Relaxed structures: P-3m1 MgI2(0001) on Fm-3m Li2Se(111)

1 cell of MgI2(0001) on 1 of Li2Se(111), with [2-1-10] along [10-1]; the film is strained by +1.3% and +1.3% in the plane and −0.5% along its normal. The learned potential PET-MAD placed the film on the substrate, for up to three pairs of terminations. DFT then relaxed up to 6 Å on each side of the interface, with the rest of the substrate held and the rest of the film rigid, and the same atoms of each slab alone.

The interface (6 I, 12 Li, 3 Mg and 6 Se atoms), relaxed in r2SCAN+rVV10:
27
Lattice="4.2101 0 0 -2.105 3.646 0 0 0 51.84" pbc="T T F"
Li 0.002 0.001 6.758
Se 2.106 1.215 7.432
Li 0.004 2.435 8.328
Li 2.104 1.214 10.02
Se -0.003 2.43 10.892
Li 0 0 11.733
Li 0 2.431 13.452
Se 0 0 14.311
Li 2.105 1.215 15.171
Li 0 0 16.889
Se 2.105 1.215 17.749
Li 0 2.431 18.608
Li 2.105 1.215 20.327
Se 0 2.431 21.179
Li 0 0.001 22.053
Li -0.001 2.433 23.741
Se -0.001 0.003 24.641
Li 2.104 1.219 25.296
I 2.104 1.238 28.288
Mg -0.001 2.454 29.925
I 0 0.023 31.57
I 2.119 1.237 35.076
Mg 0.013 2.452 36.725
I 0.013 0.022 38.374
I 2.114 1.234 41.892
Mg 0.008 2.447 43.535
I 0.01 0.019 45.17

The strained slab of P-3m1 MgI2(0001) alone (6 I and 3 Mg atoms), relaxed in r2SCAN+rVV10:
9
Lattice="4.2101 0 0 -2.105 3.646 0 0 0 30.24" pbc="T T F"
I 2.122 1.237 6.671
Mg 0.012 2.457 8.31
I 0.015 0.021 9.955
I 2.127 1.237 13.475
Mg 0.022 2.452 15.123
I 0.022 0.022 16.772
I 2.123 1.234 20.291
Mg 0.017 2.447 21.933
I 0.019 0.019 23.569
